Relaxed structures from a DFT study of Al on Si's site at the Si core of the basal 90° Shockley partial in SiC (P63mc)

They can include metastable forms and reference structures, such as a clean host or a free molecule. Learned potentials proposed many of the starting structures, and made any amorphous part.

The defect in the dipole's cell (AlC448Si447, charge -1), relaxed in r2SCAN:
896
Lattice="19.5527 -20.1928 -1.5565 17.7566 20.1928 1.5522 0 0 12.3107" pbc="T T T"
Si 8.974 -2.386 -0.185
C 8.889 -5.505 -0.063
C 17.585 -17.964 -0.014
Si 19.373 -17.342 -0.009
C 19.458 -15.448 -0.011
Si 15.942 -14.792 -0.011
Si 21.245 -14.823 -0.012
C 15.972 -12.902 -0.011
C 21.284 -12.922 -0.014
Si 14.207 -12.275 -0.011
Si 19.513 -12.288 -0.012
Si 24.853 -12.307 -0.02
C 14.204 -10.4 -0.013
C 19.519 -10.396 -0.012
C 24.864 -10.398 -0.015
Si 12.428 -9.791 -0.014
Si 17.741 -9.765 -0.011
Si 23.082 -9.756 -0.012
Si 28.432 -9.754 -0.016
C 12.41 -7.916 -0.019
C 17.717 -7.873 -0.011
C 23.069 -7.85 -0.01
C 28.441 -7.829 -0.009
Si 8.882 -7.354 -0.035
Si 14.169 -7.283 -0.012
Si 19.487 -7.241 -0.01
Si 24.852 -7.199 -0.009
Si 30.233 -7.2 -0.019
C 14.127 -5.406 -0.009
C 19.43 -5.352 -0.008
C 24.814 -5.3 -0.005
C 30.263 -5.293 -0.025
Si 10.643 -4.887 -0.019
Si 5.409 -4.813 -0.022
Si 15.872 -4.748 -0.007
Si 21.197 -4.708 -0.009
Si 32.081 -4.683 -0.014
Si 26.6 -4.608 0.02
C 10.652 -3.056 -0.009
C 5.492 -2.926 -0.019
C 15.77 -2.857 0
C 21.078 -2.813 -0.012
C 32.189 -2.781 -0.028
C 26.485 -2.722 0.022
Si 13.987 -2.254 0.003
Si 3.792 -2.238 0.01
Si 19.263 -2.2 -0.006
Si 24.64 -2.138 -0.002
Si 30.389 -2.113 -0.016
C 13.783 -0.366 0.027
C 19.052 -0.314 -0.003
C 36.017 -0.303 -0.006
C 4.058 -0.346 0.071
Si 5.933 0.244 0.122
Si 11.99 0.229 0.07
Si 27.192 0.531 0.387
Si 9.406 0.205 1.201
C 8.072 -3.028 1.362
Si 25.088 0.517 1.405
C 8.968 2.096 1.413
C 20.236 -17.98 1.533
C 22.122 -15.466 1.529
C 16.81 -15.43 1.527
Si 18.586 -14.808 1.527
Si 23.921 -14.85 1.521
C 13.327 -12.879 1.528
C 18.624 -12.912 1.527
C 23.954 -12.939 1.521
Si 16.857 -12.28 1.527
Si 22.179 -12.295 1.525
C 11.548 -10.41 1.526
C 16.859 -10.397 1.527
C 22.189 -10.397 1.527
C 27.539 -10.408 1.522
Si 9.772 -9.809 1.524
Si 15.083 -9.776 1.527
Si 20.407 -9.762 1.528
Si 25.76 -9.75 1.524
C 9.763 -7.943 1.511
C 15.06 -7.893 1.526
C 20.386 -7.864 1.529
C 25.76 -7.831 1.529
Si 11.528 -7.326 1.526
Si 16.822 -7.257 1.529
Si 22.163 -7.227 1.529
Si 27.547 -7.169 1.533
C 6.257 -5.457 1.515
C 11.507 -5.464 1.529
C 16.768 -5.371 1.531
C 22.109 -5.335 1.531
C 27.552 -5.253 1.545
Si 8.029 -4.878 1.457
Si 13.24 -4.787 1.529
Si 18.523 -4.727 1.531
Si 23.886 -4.68 1.533
Si 29.397 -4.631 1.53
C 2.892 -2.871 1.541
C 13.165 -2.896 1.541
C 18.407 -2.834 1.534
C 23.764 -2.787 1.535
C 29.553 -2.774 1.527
Si 6.373 -2.358 1.526
Si 11.395 -2.311 1.526
Si 16.608 -2.217 1.541
Si 21.939 -2.18 1.532
Si 33.123 -2.174 1.526
C 21.69 -0.296 1.53
C 33.37 -0.279 1.501
Si 19.895 0.325 1.54
Si 35.165 0.336 1.524
Si 29.937 0.412 1.528
C 14.381 2.178 1.549
C 19.724 2.219 1.542
Si 5.183 2.797 1.544
Si 10.753 2.759 1.515
Si 16.154 2.821 1.545
Si 21.471 2.861 1.54
Si 31.865 2.901 1.544
C 5.25 4.698 1.535
C 10.688 4.661 1.53
C 16.067 4.712 1.542
C 21.396 4.747 1.545
C 31.928 4.788 1.543
Si 7.057 5.31 1.508
Si 12.47 5.317 1.539
Si 17.838 5.354 1.542
Si 28.427 5.457 1.549
C 7.078 7.231 1.526
C 12.443 7.227 1.54
C 17.798 7.25 1.543
C 23.118 7.281 1.547
C 28.426 7.324 1.543
Si 10.654 7.858 1.537
Si 16.013 7.87 1.542
Si 21.342 7.885 1.544
Si 26.651 7.914 1.549
C 10.657 9.774 1.541
C 16.007 9.765 1.543
C 21.328 9.764 1.542
C 26.643 9.776 1.539
Si 14.228 10.404 1.543
Si 19.558 10.395 1.543
Si 24.867 10.381 1.54
C 24.865 12.25 1.535
C 14.252 12.309 1.546
C 19.572 12.286 1.544
Si 16.039 12.931 1.546
Si 21.347 12.898 1.542
C 16.098 14.824 1.548
C 21.39 14.78 1.543
Si 17.892 15.45 1.549
Al 27.649 -2.105 1.605
C 11.155 -0.421 1.592
C 1.349 -0.317 1.551
C 16.389 -0.331 1.558
Si 3.154 0.303 1.567
Si 14.57 0.285 1.582
C 3.356 2.194 1.551
C 30.1 2.308 1.559
C 24.915 2.378 1.553
Si 26.668 2.986 1.605
C 26.665 4.847 1.575
Si 23.148 5.4 1.552
C 18.011 17.346 1.554
Si 16.261 17.995 1.551
C 28.2 -0.166 1.743
C 6.746 -0.523 1.758
C 8.278 -0.527 2.471
Si 8.808 -2.358 2.905
Si 8.882 -7.341 3.045
C 8.877 -5.48 3.02
Si 10.617 -4.832 3.049
C 24.403 -0.245 3.004
C 30.834 -0.243 3.017
Si 22.557 0.353 3.05
Si 7.942 2.721 2.971
C 7.955 4.643 3.025
C 17.58 -17.963 3.066
Si 19.369 -17.341 3.069
C 19.455 -15.448 3.067
Si 15.951 -14.781 3.067
Si 21.242 -14.822 3.066
C 15.978 -12.896 3.067
C 21.283 -12.921 3.064
Si 14.209 -12.277 3.068
Si 19.511 -12.288 3.066
Si 24.855 -12.309 3.057
C 14.206 -10.403 3.067
C 19.519 -10.397 3.067
C 24.866 -10.399 3.063
Si 12.431 -9.795 3.064
Si 17.74 -9.767 3.067
Si 23.083 -9.757 3.065
Si 28.431 -9.753 3.063
C 12.416 -7.926 3.059
C 17.716 -7.875 3.068
C 23.071 -7.85 3.067
C 28.44 -7.828 3.072
Si 14.171 -7.284 3.063
Si 19.486 -7.242 3.068
Si 24.854 -7.199 3.067
Si 30.233 -7.199 3.075
C 14.13 -5.407 3.064
C 19.428 -5.354 3.071
C 24.818 -5.3 3.069
C 30.264 -5.292 3.085
Si 5.409 -4.819 3.064
Si 15.871 -4.747 3.07
Si 21.194 -4.709 3.07
Si 32.087 -4.69 3.074
Si 26.605 -4.606 3.083
C 5.498 -2.941 3.072
C 10.574 -2.937 3.056
C 15.767 -2.853 3.077
C 21.071 -2.818 3.071
C 32.205 -2.798 3.086
C 26.495 -2.721 3.146
Si 3.787 -2.248 3.08
Si 13.978 -2.248 3.085
Si 19.26 -2.201 3.074
Si 24.677 -2.139 3.058
Si 30.423 -2.115 3.052
C 13.697 -0.366 3.139
C 3.975 -0.35 3.11
C 19.043 -0.316 3.072
C 36.007 -0.301 3.076
Si 5.767 0.241 3.146
Si 0.507 0.321 3.093
Si 17.246 0.31 3.085
Si 32.569 0.362 3.053
C 6.07 2.131 3.067
C 11.662 2.121 3.086
C 17.069 2.204 3.082
C 22.354 2.244 3.082
C 32.718 2.259 3.077
Si 2.489 2.831 3.092
Si 13.453 2.783 3.089
Si 18.826 2.842 3.079
Si 24.074 2.923 3.101
Si 34.489 2.872 3.077
Si 29.282 3.002 3.094
C 13.377 4.682 3.08
C 18.74 4.729 3.081
C 24.031 4.798 3.101
C 29.303 4.857 3.084
Si 9.759 5.282 3.064
Si 15.157 5.336 3.082
Si 20.501 5.371 3.082
Si 25.784 5.442 3.108
Si 31.072 5.438 3.082
C 9.758 7.209 3.074
C 15.122 7.239 3.081
C 20.463 7.261 3.083
C 25.769 7.311 3.091
Si 7.978 7.867 3.069
Si 13.333 7.863 3.081
Si 18.683 7.877 3.081
Si 23.994 7.901 3.086
Si 29.31 7.918 3.083
C 13.332 9.768 3.082
C 18.672 9.765 3.082
C 23.983 9.769 3.08
Si 11.552 10.424 3.08
Si 16.898 10.4 3.082
Si 22.211 10.389 3.081
C 11.569 12.344 3.084
C 16.919 12.297 3.084
C 22.216 12.27 3.08
Si 18.699 12.918 3.084
Si 23.99 12.867 3.073
Si 13.364 12.955 3.083
C 18.755 14.808 3.086
C 13.413 14.854 3.084
Si 20.539 15.427 3.084
Si 15.222 15.469 3.086
C 15.338 17.367 3.088
Si 18.914 17.979 3.094
Si 11.82 0.22 3.186
C 27.531 2.392 3.159
Si 27.886 0.571 3.43
Si 8.34 0.214 4.293
C 8.058 -3.007 4.496
Si 29.974 0.54 4.471
C 8.796 2.082 4.502
C 20.234 -17.978 4.607
Si 22.039 -17.359 4.61
C 22.121 -15.464 4.603
C 16.807 -15.434 4.606
Si 18.585 -14.81 4.607
Si 23.92 -14.848 4.596
C 13.323 -12.888 4.607
C 18.623 -12.913 4.606
C 23.954 -12.938 4.596
Si 16.857 -12.281 4.607
Si 22.178 -12.295 4.602
C 11.549 -10.41 4.604
C 16.859 -10.397 4.607
C 22.189 -10.396 4.605
C 27.538 -10.409 4.598
Si 9.773 -9.809 4.599
Si 15.083 -9.775 4.605
Si 20.408 -9.761 4.605
Si 25.76 -9.75 4.602
C 9.764 -7.945 4.584
C 15.06 -7.891 4.604
C 20.389 -7.862 4.607
C 25.759 -7.83 4.607
Si 11.527 -7.323 4.589
Si 16.821 -7.256 4.606
Si 22.167 -7.223 4.606
Si 27.544 -7.172 4.612
C 6.257 -5.463 4.597
C 11.505 -5.458 4.582
C 16.767 -5.371 4.609
C 22.116 -5.329 4.609
C 27.533 -5.248 4.626
Si 8.02 -4.869 4.556
Si 13.246 -4.798 4.603
Si 18.522 -4.727 4.61
Si 23.895 -4.668 4.605
Si 29.336 -4.599 4.604
C 2.895 -2.866 4.621
C 13.179 -2.918 4.612
C 18.405 -2.834 4.613
C 23.779 -2.768 4.609
C 29.337 -2.631 4.597
Si 11.414 -2.364 4.626
Si 6.377 -2.299 4.608
Si 16.609 -2.217 4.616
Si 21.94 -2.177 4.607
Si 33.136 -2.173 4.61
C 1.364 -0.317 4.641
C 16.402 -0.331 4.623
C 21.687 -0.295 4.581
C 33.371 -0.28 4.609
Si 14.595 0.287 4.64
Si 19.891 0.326 4.602
Si 35.163 0.337 4.618
Si 25.123 0.383 4.597
C 3.37 2.189 4.634
C 14.397 2.18 4.623
C 19.719 2.219 4.617
C 24.959 2.285 4.633
C 30.147 2.395 4.624
Si 10.683 2.686 4.598
Si 5.204 2.783 4.627
Si 16.162 2.824 4.62
Si 21.464 2.861 4.617
Si 31.895 2.937 4.618
C 10.655 4.62 4.609
C 5.257 4.688 4.615
C 16.072 4.714 4.619
C 21.393 4.749 4.621
C 31.944 4.812 4.619
Si 7.064 5.297 4.587
Si 12.452 5.298 4.616
Si 17.841 5.356 4.62
Si 23.142 5.413 4.627
Si 28.426 5.447 4.632
C 7.081 7.223 4.604
C 12.435 7.217 4.617
C 17.799 7.251 4.62
C 23.114 7.289 4.625
C 28.426 7.318 4.624
Si 10.652 7.858 4.614
Si 16.014 7.871 4.62
Si 21.339 7.888 4.622
Si 26.651 7.912 4.627
C 10.657 9.774 4.618
C 16.007 9.765 4.62
C 21.327 9.766 4.62
C 26.643 9.774 4.616
Si 14.229 10.407 4.62
Si 19.557 10.396 4.621
Si 24.868 10.383 4.617
C 14.251 12.312 4.622
C 19.571 12.286 4.622
C 24.866 12.254 4.612
Si 16.039 12.932 4.623
Si 21.346 12.897 4.62
C 16.097 14.825 4.625
C 21.389 14.778 4.621
Si 17.892 15.451 4.626
C 18.009 17.349 4.632
Si 16.257 17.995 4.63
Si 27.352 -2.071 4.662
C 6.595 -0.403 4.687
Si 3.182 0.298 4.667
Si 26.671 2.975 4.678
C 26.662 4.839 4.653
C 11.024 -0.534 4.836
C 26.897 -0.226 4.793
C 9.482 -0.555 5.513
Si 8.974 -2.386 5.97
C 17.583 -17.964 6.142
Si 19.372 -17.342 6.146
C 19.457 -15.449 6.145
Si 15.939 -14.796 6.144
Si 21.245 -14.824 6.144
C 15.97 -12.904 6.144
C 21.284 -12.921 6.142
Si 14.205 -12.276 6.144
Si 19.512 -12.288 6.144
Si 24.853 -12.308 6.135
C 14.204 -10.401 6.143
C 19.519 -10.396 6.144
C 24.865 -10.398 6.141
Si 12.428 -9.791 6.142
Si 17.741 -9.765 6.144
Si 23.083 -9.754 6.143
Si 28.432 -9.757 6.139
C 12.41 -7.916 6.136
C 17.717 -7.873 6.145
C 23.073 -7.845 6.145
C 28.442 -7.832 6.146
Si 8.882 -7.354 6.12
Si 14.169 -7.283 6.143
Si 19.487 -7.241 6.146
Si 24.857 -7.194 6.145
Si 30.234 -7.201 6.137
C 8.889 -5.505 6.092
C 14.127 -5.406 6.146
C 19.43 -5.352 6.148
C 30.261 -5.287 6.133
Si 10.643 -4.887 6.136
Si 5.409 -4.813 6.134
Si 15.871 -4.748 6.149
Si 21.196 -4.707 6.146
Si 32.08 -4.687 6.142
C 10.652 -3.056 6.146
C 5.493 -2.927 6.136
C 21.072 -2.812 6.147
C 32.167 -2.782 6.138
Si 30.37 -2.108 6.119
C 24.233 -0.261 6.103
C 30.648 -0.215 6.08
Si 22.49 0.347 6.129
Si 32.498 0.37 6.124
C 11.688 2.122 6.141
Si 7.954 2.724 6.09
C 7.959 4.646 6.125
Si 9.76 5.285 6.144
Si 7.978 7.867 6.146
C 24.825 -5.285 6.151
Si 26.619 -4.612 6.183
C 15.769 -2.857 6.155
Si 13.986 -2.254 6.158
Si 3.792 -2.238 6.165
Si 19.26 -2.199 6.151
Si 24.636 -2.119 6.166
C 13.783 -0.366 6.182
C 4.058 -0.346 6.226
C 19.051 -0.313 6.153
C 36.018 -0.303 6.151
Si 11.99 0.229 6.226
Si 0.503 0.323 6.168
Si 17.24 0.31 6.166
C 6.101 2.14 6.183
C 17.067 2.203 6.162
C 22.345 2.245 6.152
C 32.703 2.258 6.156
C 27.516 2.356 6.229
Si 13.465 2.795 6.153
Si 18.826 2.839 6.159
Si 24.068 2.93 6.155
Si 29.27 2.945 6.176
Si 34.483 2.867 6.158
C 13.382 4.689 6.155
C 18.74 4.728 6.159
C 24.027 4.802 6.16
C 29.294 4.821 6.169
Si 15.16 5.339 6.156
Si 20.501 5.37 6.161
Si 25.782 5.442 6.183
Si 31.064 5.424 6.16
C 9.759 7.212 6.151
C 15.124 7.24 6.158
C 20.463 7.261 6.161
C 25.768 7.311 6.169
Si 13.334 7.861 6.155
Si 18.683 7.877 6.16
Si 23.993 7.901 6.164
Si 29.31 7.919 6.16
C 13.334 9.765 6.157
C 18.672 9.764 6.16
C 23.983 9.769 6.157
Si 11.554 10.418 6.158
Si 16.898 10.399 6.16
Si 22.211 10.389 6.158
C 11.575 12.332 6.162
C 16.919 12.298 6.161
C 22.217 12.269 6.158
Si 18.699 12.918 6.161
Si 23.99 12.864 6.153
Si 13.368 12.951 6.163
C 13.42 14.848 6.167
C 18.755 14.809 6.164
Si 20.54 15.43 6.163
Si 15.225 15.468 6.166
C 15.345 17.365 6.172
Si 18.916 17.98 6.175
C 26.561 -2.678 6.255
Si 5.934 0.244 6.277
Si 27.172 0.535 6.521
Si 9.406 0.205 7.357
C 8.072 -3.028 7.518
Si 8.029 -4.878 7.612
Si 25.081 0.53 7.559
C 8.968 2.096 7.568
C 20.236 -17.98 7.688
C 22.122 -15.466 7.684
C 16.808 -15.432 7.682
Si 18.585 -14.808 7.682
Si 23.921 -14.85 7.676
C 13.326 -12.882 7.684
C 18.624 -12.912 7.682
C 23.954 -12.939 7.676
Si 16.856 -12.282 7.682
Si 22.179 -12.294 7.68
C 11.548 -10.41 7.682
C 16.859 -10.398 7.682
C 22.19 -10.395 7.682
C 27.539 -10.408 7.677
Si 9.772 -9.809 7.679
Si 15.083 -9.777 7.682
Si 20.408 -9.761 7.683
Si 25.76 -9.751 7.679
C 9.763 -7.943 7.667
C 15.06 -7.893 7.681
C 20.388 -7.862 7.684
C 25.76 -7.831 7.684
Si 11.528 -7.326 7.681
Si 16.821 -7.257 7.684
Si 22.166 -7.224 7.684
Si 27.549 -7.184 7.688
C 6.257 -5.457 7.671
C 11.507 -5.464 7.684
C 16.767 -5.372 7.687
C 22.113 -5.331 7.686
C 27.555 -5.267 7.7
Si 13.24 -4.787 7.684
Si 18.522 -4.726 7.687
Si 23.89 -4.674 7.688
Si 29.384 -4.652 7.686
C 2.893 -2.872 7.696
C 13.165 -2.896 7.696
C 18.403 -2.834 7.689
C 23.767 -2.781 7.69
C 29.455 -2.757 7.687
Si 6.373 -2.358 7.681
Si 11.395 -2.311 7.681
Si 16.606 -2.217 7.696
Si 21.933 -2.177 7.688
Si 33.117 -2.173 7.682
C 11.154 -0.421 7.747
C 1.35 -0.317 7.706
C 16.388 -0.331 7.713
C 21.69 -0.293 7.686
C 33.366 -0.28 7.656
Si 3.155 0.303 7.723
Si 14.569 0.285 7.738
Si 19.893 0.326 7.696
Si 35.164 0.336 7.68
Si 29.928 0.392 7.68
C 3.356 2.194 7.706
C 14.381 2.178 7.705
C 19.724 2.22 7.697
C 30.086 2.289 7.715
C 24.912 2.385 7.708
Si 5.184 2.797 7.699
Si 10.753 2.759 7.67
Si 16.154 2.821 7.701
Si 21.47 2.862 7.696
Si 31.859 2.893 7.7
C 5.25 4.698 7.69
C 10.688 4.661 7.685
C 16.067 4.712 7.697
C 21.395 4.748 7.701
C 26.665 4.846 7.73
C 31.922 4.781 7.699
Si 7.057 5.31 7.663
Si 12.47 5.317 7.694
Si 17.838 5.354 7.698
Si 23.147 5.401 7.707
Si 28.426 5.456 7.704
C 7.078 7.231 7.681
C 12.444 7.227 7.695
C 17.798 7.25 7.698
C 23.118 7.282 7.703
C 28.426 7.323 7.698
Si 10.654 7.857 7.692
Si 16.013 7.87 7.698
Si 21.342 7.885 7.7
Si 26.65 7.914 7.704
C 10.658 9.773 7.696
C 16.007 9.764 7.699
C 21.328 9.764 7.698
C 26.643 9.777 7.694
Si 14.229 10.404 7.698
Si 19.558 10.395 7.698
Si 24.867 10.381 7.695
C 24.865 12.25 7.69
C 14.252 12.309 7.701
C 19.572 12.286 7.699
Si 16.04 12.93 7.701
Si 21.347 12.898 7.697
C 16.098 14.824 7.704
C 21.39 14.78 7.698
Si 17.893 15.45 7.704
C 18.011 17.346 7.711
Si 16.261 17.994 7.708
Si 27.656 -2.092 7.761
Si 26.665 2.987 7.76
C 6.747 -0.523 7.913
C 28.158 -0.237 7.892
C 8.278 -0.527 8.627
Si 8.808 -2.358 9.061
Si 7.942 2.721 9.127
C 17.58 -17.963 9.221
Si 19.369 -17.341 9.224
C 19.455 -15.448 9.222
Si 15.95 -14.782 9.223
Si 21.242 -14.822 9.221
C 15.978 -12.896 9.222
C 21.283 -12.921 9.219
Si 14.208 -12.277 9.223
Si 19.511 -12.288 9.221
Si 24.855 -12.31 9.213
C 14.206 -10.404 9.222
C 19.519 -10.396 9.222
C 24.866 -10.399 9.218
Si 12.431 -9.796 9.22
Si 17.74 -9.767 9.222
Si 23.084 -9.755 9.22
Si 28.432 -9.757 9.219
C 12.416 -7.926 9.215
C 17.716 -7.875 9.223
C 23.074 -7.846 9.223
C 28.442 -7.832 9.228
Si 8.882 -7.341 9.201
Si 14.171 -7.284 9.218
Si 19.486 -7.242 9.223
Si 24.858 -7.196 9.224
Si 30.234 -7.202 9.23
C 8.877 -5.48 9.175
C 14.13 -5.407 9.219
C 19.428 -5.353 9.225
C 24.828 -5.289 9.223
C 30.263 -5.288 9.238
Si 5.409 -4.819 9.22
Si 10.617 -4.832 9.204
Si 15.871 -4.746 9.226
Si 21.194 -4.709 9.225
Si 32.087 -4.695 9.229
Si 26.621 -4.616 9.23
C 5.498 -2.941 9.228
C 10.574 -2.937 9.211
C 15.766 -2.853 9.233
C 21.067 -2.817 9.223
C 32.186 -2.801 9.233
C 26.569 -2.685 9.222
Si 3.787 -2.248 9.235
Si 13.977 -2.248 9.241
Si 19.258 -2.201 9.228
Si 24.677 -2.123 9.2
Si 30.408 -2.113 9.23
C 19.042 -0.316 9.228
C 36.007 -0.301 9.23
C 24.409 -0.237 9.158
C 30.823 -0.249 9.171
Si 0.507 0.321 9.248
Si 17.246 0.31 9.241
Si 22.556 0.356 9.205
Si 32.565 0.359 9.208
C 6.07 2.131 9.222
C 11.662 2.12 9.241
C 17.069 2.204 9.237
C 22.354 2.245 9.237
C 32.713 2.256 9.232
Si 2.489 2.831 9.248
Si 13.453 2.783 9.244
Si 18.826 2.842 9.234
Si 34.487 2.87 9.232
C 7.955 4.643 9.181
C 13.377 4.681 9.235
C 18.74 4.73 9.236
C 29.301 4.851 9.239
Si 9.759 5.281 9.22
Si 15.157 5.336 9.237
Si 20.501 5.371 9.238
Si 31.07 5.435 9.238
C 9.758 7.209 9.229
C 15.122 7.239 9.237
C 20.463 7.261 9.238
C 25.769 7.311 9.246
Si 7.978 7.866 9.224
Si 13.333 7.862 9.236
Si 18.683 7.877 9.237
Si 23.993 7.901 9.242
Si 29.31 7.918 9.238
C 13.332 9.767 9.237
C 18.672 9.764 9.237
C 23.983 9.769 9.235
Si 11.552 10.422 9.236
Si 16.898 10.399 9.237
Si 22.211 10.389 9.236
C 11.569 12.344 9.239
C 16.92 12.297 9.239
C 22.217 12.27 9.235
Si 18.7 12.918 9.239
Si 23.99 12.867 9.229
Si 13.366 12.953 9.238
C 18.756 14.807 9.241
C 13.414 14.852 9.239
Si 20.54 15.427 9.239
Si 15.222 15.468 9.242
C 15.332 17.366 9.243
Si 18.916 17.979 9.249
C 13.697 -0.366 9.295
C 3.976 -0.35 9.265
Si 5.767 0.241 9.301
Si 11.82 0.22 9.342
C 27.529 2.376 9.306
Si 24.073 2.925 9.258
Si 29.278 2.996 9.25
C 24.03 4.8 9.257
Si 25.783 5.443 9.263
Si 27.879 0.56 9.604
Si 8.34 0.214 10.448
Si 29.975 0.537 10.634
C 9.764 -7.945 10.739
Si 11.527 -7.323 10.745
C 11.505 -5.458 10.737
Si 8.02 -4.869 10.711
C 8.058 -3.007 10.651
C 23.782 -2.769 10.744
C 21.689 -0.295 10.735
C 8.796 2.082 10.658
Si 7.064 5.296 10.743
C 20.234 -17.978 10.762
Si 22.039 -17.359 10.765
C 22.121 -15.464 10.758
C 16.808 -15.433 10.761
Si 18.585 -14.809 10.762
Si 23.92 -14.848 10.752
C 13.323 -12.887 10.762
C 18.624 -12.913 10.761
C 23.954 -12.938 10.752
Si 16.857 -12.28 10.762
Si 22.178 -12.295 10.757
C 11.549 -10.41 10.759
C 16.859 -10.397 10.761
C 22.189 -10.396 10.759
C 27.538 -10.409 10.754
Si 9.772 -9.81 10.754
Si 15.083 -9.774 10.76
Si 20.408 -9.761 10.76
Si 25.76 -9.751 10.758
C 15.06 -7.891 10.759
C 20.388 -7.862 10.762
C 25.758 -7.831 10.762
Si 16.821 -7.256 10.761
Si 22.166 -7.224 10.762
Si 27.543 -7.173 10.767
C 6.257 -5.463 10.752
C 16.767 -5.371 10.764
C 22.116 -5.329 10.762
C 27.532 -5.249 10.777
Si 13.246 -4.798 10.759
Si 18.522 -4.727 10.765
Si 23.895 -4.67 10.761
Si 29.336 -4.601 10.767
C 2.895 -2.866 10.776
C 13.179 -2.918 10.768
C 18.405 -2.834 10.768
C 29.338 -2.632 10.765
Si 11.414 -2.364 10.781
Si 6.377 -2.299 10.764
Si 16.609 -2.217 10.772
Si 21.942 -2.177 10.754
Si 33.137 -2.174 10.761
Si 27.352 -2.075 10.835
C 6.595 -0.403 10.843
C 1.364 -0.317 10.796
C 16.402 -0.331 10.779
C 33.37 -0.28 10.761
Si 3.182 0.298 10.822
Si 14.595 0.287 10.795
Si 19.892 0.326 10.757
Si 35.163 0.337 10.772
Si 25.125 0.382 10.76
C 3.37 2.189 10.789
C 14.397 2.18 10.778
C 19.719 2.219 10.772
C 24.959 2.284 10.788
C 30.144 2.392 10.778
Si 10.683 2.686 10.754
Si 5.204 2.783 10.783
Si 16.162 2.824 10.776
Si 21.464 2.861 10.774
Si 31.893 2.936 10.775
Si 26.671 2.971 10.834
C 10.655 4.62 10.765
C 5.257 4.688 10.77
C 16.072 4.714 10.775
C 21.393 4.749 10.777
C 26.662 4.835 10.804
C 31.943 4.81 10.775
Si 12.453 5.297 10.771
Si 17.841 5.356 10.775
Si 23.142 5.412 10.784
Si 28.426 5.446 10.787
C 7.081 7.223 10.759
C 12.436 7.216 10.773
C 17.799 7.251 10.776
C 23.114 7.289 10.78
C 28.426 7.317 10.779
Si 10.652 7.857 10.769
Si 16.014 7.871 10.775
Si 21.34 7.888 10.777
Si 26.651 7.912 10.782
C 10.657 9.773 10.773
C 16.007 9.765 10.776
C 21.327 9.766 10.775
C 26.643 9.774 10.772
Si 14.229 10.406 10.775
Si 19.557 10.396 10.776
Si 24.868 10.383 10.773
C 14.252 12.312 10.777
C 19.571 12.286 10.777
C 24.866 12.254 10.767
Si 16.04 12.931 10.778
Si 21.346 12.897 10.775
C 16.098 14.825 10.779
C 21.39 14.778 10.776
Si 17.893 15.451 10.781
C 18.01 17.349 10.786
Si 16.258 17.995 10.783
C 11.024 -0.534 10.991
C 26.896 -0.231 10.958
C 9.482 -0.555 11.668
C 30.657 -0.212 12.237
Si 7.953 2.724 12.245
C 24.234 -0.27 12.258
Si 0.502 0.323 12.322
Si 17.241 0.31 12.321
Si 22.494 0.344 12.285
Si 32.5 0.37 12.28
C 6.101 2.141 12.338
C 11.688 2.122 12.297
C 17.067 2.203 12.318
C 22.346 2.243 12.308
C 32.706 2.26 12.311
Si 13.465 2.795 12.308
Si 18.826 2.839 12.314
Si 24.07 2.927 12.313
Si 29.27 2.948 12.334
Si 34.484 2.868 12.313
C 7.959 4.646 12.28
C 13.382 4.688 12.31
C 18.74 4.728 12.315
C 24.028 4.8 12.316
C 29.295 4.824 12.324
Si 9.76 5.285 12.299
Si 15.16 5.339 12.312
Si 20.502 5.37 12.316
Si 25.784 5.44 12.337
Si 31.065 5.426 12.316
C 9.759 7.212 12.307
C 15.124 7.24 12.313
C 20.463 7.26 12.316
C 25.769 7.309 12.323
Si 7.978 7.866 12.301
Si 13.334 7.861 12.311
Si 18.683 7.877 12.315
Si 23.994 7.901 12.319
Si 29.31 7.919 12.315
C 13.334 9.765 12.313
C 18.672 9.764 12.315
C 23.983 9.769 12.313
Si 11.555 10.417 12.313
Si 16.898 10.399 12.315
Si 22.211 10.388 12.314
C 11.575 12.331 12.316
C 16.919 12.298 12.317
C 22.217 12.269 12.313
Si 18.699 12.918 12.316
Si 23.99 12.864 12.308
Si 13.368 12.951 12.318
C 13.421 14.848 12.32
C 18.755 14.809 12.319
Si 20.54 15.43 12.318
Si 15.226 15.467 12.32
C 15.346 17.365 12.32
Si 18.916 17.98 12.329
C 27.514 2.36 12.38
